Relaxed structures from a DFT study of AlMe2Cl adsorbed on diamond(100)-(2×1), with one H on each dimer atom

They can include metastable forms and reference structures, such as a clean host or a free molecule. Learned potentials proposed many of the starting structures, and made any amorphous part.

A slab (AlC130ClH38), relaxed in r2SCAN+rVV10 with the first 64 atoms held:
170
Lattice="10.0616 0 0 0 10.0616 0 0 0 29" pbc="T T F"
H 0 0.053 5.001
H 2.515 0.054 5
H 5.031 0.055 5
H 7.546 0.054 5
H 0 2.539 5.028
H 2.516 2.54 5.028
H 5.031 2.541 5.029
H 7.546 2.54 5.028
H 0 5.085 5
H 2.516 5.085 5
H 5.031 5.085 5.001
H 7.546 5.085 5
H 0 7.57 5.028
H 2.517 7.57 5.029
H 5.031 7.57 5.028
H 7.545 7.57 5.029
C 0 0.473 6.012
C 2.515 0.473 6.011
C 5.031 0.474 6.012
C 7.546 0.473 6.011
C 0 2.096 6.029
C 2.515 2.097 6.029
C 5.031 2.097 6.03
C 7.546 2.097 6.029
C 0 5.504 6.012
C 2.515 5.504 6.012
C 5.031 5.504 6.012
C 7.546 5.504 6.012
C 0 7.127 6.03
C 2.516 7.127 6.03
C 5.031 7.127 6.029
C 7.546 7.127 6.03
C 1.258 0.11 6.818
C 3.773 0.11 6.818
C 6.288 0.11 6.818
C 8.804 0.11 6.818
C 1.258 2.446 6.843
C 3.773 2.446 6.844
C 6.289 2.446 6.844
C 8.804 2.446 6.843
C 1.258 5.141 6.818
C 3.773 5.141 6.819
C 6.288 5.141 6.819
C 8.804 5.141 6.818
C 1.258 7.477 6.843
C 3.774 7.477 6.843
C 6.288 7.477 6.843
C 8.804 7.477 6.843
C 1.258 3.808 7.638
C 3.773 3.808 7.638
C 6.289 3.808 7.638
C 8.804 3.808 7.638
C 1.258 8.839 7.638
C 3.773 8.839 7.638
C 6.288 8.839 7.638
C 8.804 8.839 7.638
C 1.258 1.258 7.823
C 3.773 1.258 7.823
C 6.288 1.258 7.823
C 8.804 1.258 7.823
C 1.258 6.289 7.823
C 3.773 6.289 7.824
C 6.288 6.289 7.824
C 8.804 6.289 7.823
C 0 3.808 8.563
C 2.515 3.808 8.563
C 5.031 3.808 8.563
C 7.546 3.808 8.563
C 0 8.84 8.563
C 2.515 8.84 8.563
C 5.031 8.84 8.563
C 7.546 8.84 8.563
C 0 1.261 8.675
C 2.515 1.261 8.675
C 5.031 1.261 8.675
C 7.546 1.261 8.675
C 0 6.292 8.675
C 2.515 6.292 8.675
C 5.031 6.291 8.675
C 7.546 6.292 8.675
C 0 2.556 9.457
C 2.515 2.556 9.457
C 5.031 2.556 9.457
C 7.546 2.556 9.457
C 0 7.587 9.456
C 2.515 7.587 9.457
C 5.031 7.587 9.456
C 7.547 7.587 9.457
C 0 0.008 9.569
C 2.515 0.009 9.569
C 5.031 0.009 9.569
C 7.546 0.009 9.569
C 0 5.039 9.568
C 2.515 5.039 9.569
C 5.031 5.039 9.569
C 7.546 5.039 9.569
C 1.258 2.558 10.309
C 3.773 2.558 10.308
C 6.289 2.558 10.308
C 8.804 2.558 10.308
C 1.257 7.589 10.308
C 3.773 7.589 10.308
C 6.288 7.588 10.308
C 8.805 7.589 10.307
C 1.258 0.009 10.494
C 3.773 0.01 10.494
C 6.289 0.01 10.494
C 8.804 0.009 10.494
C 1.258 5.039 10.494
C 3.773 5.039 10.494
C 6.288 5.039 10.494
C 8.804 5.039 10.494
C 1.258 1.371 11.29
C 3.773 1.372 11.29
C 6.289 1.372 11.29
C 8.804 1.371 11.289
C 1.258 3.706 11.314
C 3.773 3.706 11.314
C 6.289 3.706 11.314
C 8.804 3.706 11.313
C 1.257 6.402 11.289
C 3.772 6.401 11.289
C 6.289 6.401 11.288
C 8.805 6.402 11.287
C 1.257 8.738 11.312
C 3.771 8.739 11.312
C 6.291 8.739 11.313
C 8.805 8.738 11.313
C 0 1.721 12.103
C 2.515 1.721 12.103
C 5.031 1.721 12.104
C 7.547 1.721 12.104
C 0 3.344 12.12
C 2.515 3.344 12.12
C 5.031 3.343 12.12
C 7.546 3.343 12.12
C 0 6.752 12.103
C 2.515 6.752 12.101
C 5.03 6.75 12.102
C 7.547 6.75 12.1
C 0 8.375 12.12
C 2.514 8.375 12.118
C 5.032 8.373 12.112
C 7.547 8.373 12.12
H 2.517 1.281 13.106
H 5.034 1.284 13.107
H 7.545 1.281 13.105
H 10.06 1.281 13.106
H -0.001 3.762 13.132
H 2.515 3.762 13.132
H 5.032 3.76 13.133
H 7.546 3.761 13.133
H 2.514 6.308 13.103
H 5.028 6.303 13.102
H 7.55 6.304 13.098
H 10.06 6.31 13.105
H 0 8.794 13.131
H 2.512 8.796 13.127
H 5.026 8.824 13.12
H 7.55 8.798 13.13
H 6.276 5.936 15.24
H 3.058 7.458 15.172
H 7.639 7.066 15.297
H 3.014 9.207 15.447
Al 5.434 8.356 15.537
Cl 6.321 0.224 15.575
C 6.649 6.853 15.703
C 3.507 8.277 15.739
H 6.782 6.633 16.769
H 3.263 8.102 16.794

A slab (AlC130ClH38), relaxed in r2SCAN+rVV10 with the first 64 atoms held:
170
Lattice="10.0616 0 0 0 10.0616 0 0 0 29" pbc="T T F"
H 0 0.053 5.001
H 2.515 0.054 5
H 5.031 0.055 5
H 7.546 0.054 5
H 0 2.539 5.028
H 2.516 2.54 5.028
H 5.031 2.541 5.029
H 7.546 2.54 5.028
H 0 5.085 5
H 2.516 5.085 5
H 5.031 5.085 5.001
H 7.546 5.085 5
H 0 7.57 5.028
H 2.517 7.57 5.029
H 5.031 7.57 5.028
H 7.545 7.57 5.029
C 0 0.473 6.012
C 2.515 0.473 6.011
C 5.031 0.474 6.012
C 7.546 0.473 6.011
C 0 2.096 6.029
C 2.515 2.097 6.029
C 5.031 2.097 6.03
C 7.546 2.097 6.029
C 0 5.504 6.012
C 2.515 5.504 6.012
C 5.031 5.504 6.012
C 7.546 5.504 6.012
C 0 7.127 6.03
C 2.516 7.127 6.03
C 5.031 7.127 6.029
C 7.546 7.127 6.03
C 1.258 0.11 6.818
C 3.773 0.11 6.818
C 6.288 0.11 6.818
C 8.804 0.11 6.818
C 1.258 2.446 6.843
C 3.773 2.446 6.844
C 6.289 2.446 6.844
C 8.804 2.446 6.843
C 1.258 5.141 6.818
C 3.773 5.141 6.819
C 6.288 5.141 6.819
C 8.804 5.141 6.818
C 1.258 7.477 6.843
C 3.774 7.477 6.843
C 6.288 7.477 6.843
C 8.804 7.477 6.843
C 1.258 3.808 7.638
C 3.773 3.808 7.638
C 6.289 3.808 7.638
C 8.804 3.808 7.638
C 1.258 8.839 7.638
C 3.773 8.839 7.638
C 6.288 8.839 7.638
C 8.804 8.839 7.638
C 1.258 1.258 7.823
C 3.773 1.258 7.823
C 6.288 1.258 7.823
C 8.804 1.258 7.823
C 1.258 6.289 7.823
C 3.773 6.289 7.824
C 6.288 6.289 7.824
C 8.804 6.289 7.823
C 0 3.809 8.563
C 2.515 3.809 8.563
C 5.031 3.809 8.564
C 7.546 3.809 8.563
C 0 8.839 8.563
C 2.515 8.839 8.563
C 5.031 8.839 8.563
C 7.546 8.839 8.563
C 0 1.261 8.675
C 2.515 1.26 8.675
C 5.03 1.261 8.675
C 7.546 1.261 8.675
C 0 6.292 8.675
C 2.515 6.292 8.675
C 5.031 6.292 8.676
C 7.546 6.292 8.675
C 0 2.556 9.457
C 2.516 2.556 9.456
C 5.031 2.556 9.457
C 7.546 2.556 9.456
C 0 7.587 9.457
C 2.515 7.587 9.457
C 5.031 7.587 9.457
C 7.546 7.587 9.457
C 0 0.008 9.568
C 2.516 0.008 9.568
C 5.031 0.008 9.569
C 7.546 0.008 9.568
C 0 5.039 9.569
C 2.515 5.039 9.569
C 5.031 5.039 9.569
C 7.546 5.039 9.569
C 1.258 2.557 10.308
C 3.773 2.557 10.308
C 6.289 2.558 10.308
C 8.803 2.558 10.307
C 1.258 7.589 10.308
C 3.773 7.589 10.308
C 6.288 7.589 10.309
C 8.804 7.589 10.308
C 1.258 0.008 10.493
C 3.773 0.008 10.494
C 6.289 0.009 10.494
C 8.804 0.009 10.493
C 1.258 5.04 10.494
C 3.773 5.04 10.495
C 6.289 5.039 10.495
C 8.804 5.04 10.495
C 1.257 1.37 11.288
C 3.775 1.37 11.288
C 6.289 1.371 11.288
C 8.803 1.371 11.287
C 1.256 3.707 11.313
C 3.776 3.707 11.313
C 6.289 3.706 11.313
C 8.803 3.706 11.313
C 1.258 6.402 11.289
C 3.773 6.402 11.289
C 6.288 6.402 11.29
C 8.804 6.402 11.29
C 1.258 8.738 11.313
C 3.773 8.738 11.313
C 6.288 8.738 11.314
C 8.804 8.738 11.313
C -0.001 1.719 12.1
C 2.516 1.717 12.102
C 5.032 1.72 12.102
C 7.546 1.72 12.103
C -0.001 3.342 12.119
C 2.515 3.34 12.114
C 5.032 3.342 12.121
C 7.546 3.343 12.121
C 0 6.753 12.103
C 2.516 6.753 12.102
C 5.031 6.753 12.104
C 7.546 6.753 12.103
C 0 8.376 12.12
C 2.515 8.375 12.12
C 5.031 8.376 12.121
C 7.546 8.375 12.12
H 2.52 1.267 13.101
H 5.031 1.283 13.104
H 7.545 1.28 13.105
H 10.058 1.274 13.098
H 2.518 3.788 13.122
H 5.033 3.756 13.134
H 7.544 3.761 13.132
H 10.059 3.764 13.131
H -0.001 6.313 13.106
H 2.515 6.314 13.104
H 5.03 6.311 13.106
H 7.546 6.312 13.106
H 0 8.794 13.132
H 2.516 8.793 13.132
H 5.03 8.796 13.131
H 7.546 8.795 13.131
H 1.315 5.418 15.143
H 1.019 0.887 15.24
H 9.945 2.247 15.295
H 3.078 5.516 15.283
Al 2.302 3.087 15.572
C 0.814 1.851 15.709
Cl 4.239 2.238 15.73
C 2.185 5.021 15.672
H 2.085 5.326 16.72
H 0.63 1.649 16.771

A slab (AlC130ClH38), relaxed in r2SCAN+rVV10 with the first 64 atoms held:
170
Lattice="10.0616 0 0 0 10.0616 0 0 0 29" pbc="T T F"
H 0 0.053 5.001
H 2.515 0.054 5
H 5.031 0.055 5
H 7.546 0.054 5
H 0 2.539 5.028
H 2.516 2.54 5.028
H 5.031 2.541 5.029
H 7.546 2.54 5.028
H 0 5.085 5
H 2.516 5.085 5
H 5.031 5.085 5.001
H 7.546 5.085 5
H 0 7.57 5.028
H 2.517 7.57 5.029
H 5.031 7.57 5.028
H 7.545 7.57 5.029
C 0 0.473 6.012
C 2.515 0.473 6.011
C 5.031 0.474 6.012
C 7.546 0.473 6.011
C 0 2.096 6.029
C 2.515 2.097 6.029
C 5.031 2.097 6.03
C 7.546 2.097 6.029
C 0 5.504 6.012
C 2.515 5.504 6.012
C 5.031 5.504 6.012
C 7.546 5.504 6.012
C 0 7.127 6.03
C 2.516 7.127 6.03
C 5.031 7.127 6.029
C 7.546 7.127 6.03
C 1.258 0.11 6.818
C 3.773 0.11 6.818
C 6.288 0.11 6.818
C 8.804 0.11 6.818
C 1.258 2.446 6.843
C 3.773 2.446 6.844
C 6.289 2.446 6.844
C 8.804 2.446 6.843
C 1.258 5.141 6.818
C 3.773 5.141 6.819
C 6.288 5.141 6.819
C 8.804 5.141 6.818
C 1.258 7.477 6.843
C 3.774 7.477 6.843
C 6.288 7.477 6.843
C 8.804 7.477 6.843
C 1.258 3.808 7.638
C 3.773 3.808 7.638
C 6.289 3.808 7.638
C 8.804 3.808 7.638
C 1.258 8.839 7.638
C 3.773 8.839 7.638
C 6.288 8.839 7.638
C 8.804 8.839 7.638
C 1.258 1.258 7.823
C 3.773 1.258 7.823
C 6.288 1.258 7.823
C 8.804 1.258 7.823
C 1.258 6.289 7.823
C 3.773 6.289 7.824
C 6.288 6.289 7.824
C 8.804 6.289 7.823
C 0 3.809 8.563
C 2.515 3.809 8.564
C 5.031 3.809 8.563
C 7.546 3.809 8.563
C 0 8.839 8.563
C 2.515 8.839 8.563
C 5.031 8.839 8.563
C 7.546 8.839 8.563
C 0 1.26 8.674
C 2.515 1.261 8.675
C 5.031 1.261 8.675
C 7.546 1.26 8.675
C 0 6.292 8.675
C 2.515 6.292 8.675
C 5.031 6.292 8.675
C 7.546 6.292 8.675
C 0 2.555 9.456
C 2.516 2.556 9.457
C 5.031 2.555 9.456
C 7.546 2.556 9.456
C 0 7.587 9.457
C 2.515 7.587 9.457
C 5.03 7.587 9.457
C 7.546 7.587 9.457
C 0 0.008 9.568
C 2.516 0.008 9.569
C 5.031 0.008 9.569
C 7.546 0.008 9.569
C 0 5.04 9.569
C 2.516 5.039 9.569
C 5.031 5.039 9.569
C 7.546 5.039 9.569
C 1.258 2.557 10.307
C 3.774 2.558 10.308
C 6.288 2.558 10.308
C 8.804 2.557 10.307
C 1.258 7.589 10.309
C 3.773 7.589 10.309
C 6.288 7.589 10.308
C 8.804 7.589 10.309
C 1.258 0.008 10.494
C 3.773 0.009 10.494
C 6.288 0.009 10.494
C 8.804 0.008 10.494
C 1.258 5.041 10.495
C 3.773 5.04 10.495
C 6.288 5.04 10.494
C 8.804 5.041 10.494
C 1.259 1.37 11.288
C 3.774 1.371 11.288
C 6.288 1.371 11.289
C 8.803 1.37 11.287
C 1.26 3.708 11.313
C 3.773 3.706 11.313
C 6.288 3.707 11.312
C 8.802 3.708 11.311
C 1.258 6.403 11.29
C 3.773 6.402 11.29
C 6.288 6.402 11.289
C 8.804 6.402 11.29
C 1.258 8.737 11.314
C 3.773 8.738 11.314
C 6.288 8.738 11.313
C 8.804 8.738 11.314
C 0 1.718 12.1
C 2.516 1.721 12.101
C 5.031 1.722 12.103
C 7.546 1.722 12.102
C 0 3.34 12.109
C 2.517 3.343 12.121
C 5.031 3.344 12.12
C 7.545 3.344 12.118
C 0 6.752 12.104
C 2.516 6.752 12.104
C 5.031 6.752 12.104
C 7.546 6.753 12.102
C 0 8.375 12.121
C 2.515 8.374 12.121
C 5.031 8.375 12.12
C 7.546 8.375 12.12
H 0 1.276 13.1
H 2.518 1.275 13.101
H 5.03 1.28 13.105
H 7.547 1.281 13.105
H 2.519 3.764 13.13
H 5.03 3.764 13.131
H 7.544 3.768 13.125
H 10.06 3.787 13.121
H 0.004 6.316 13.109
H 2.514 6.312 13.105
H 5.03 6.311 13.106
H 7.543 6.312 13.104
H 0.002 8.793 13.133
H 2.514 8.793 13.133
H 5.031 8.793 13.132
H 7.546 8.793 13.132
H 8.162 5.266 15.037
H 1.429 1.544 15.187
H 9.8 1.112 15.49
Al 0.033 3.665 15.547
H 7.519 3.676 15.479
Cl 1.612 5.085 15.58
C 8.306 4.403 15.691
C 0.537 1.805 15.763
H 8.15 4.761 16.715
H 0.779 1.62 16.816

The free adsorbate (AlC2ClH6), relaxed in r2SCAN+rVV10:
10
AlC2ClH6
Al 0.24 0.545 0.051
C 1.455 -0.963 0.006
H 2.176 -0.917 0.826
H 2.043 -0.954 -0.917
H 0.942 -1.925 0.057
C -1.691 0.457 -0.067
H -2.123 0.307 0.928
H -2.029 -0.381 -0.682
H -2.127 1.375 -0.465
Cl 1.113 2.456 0.263
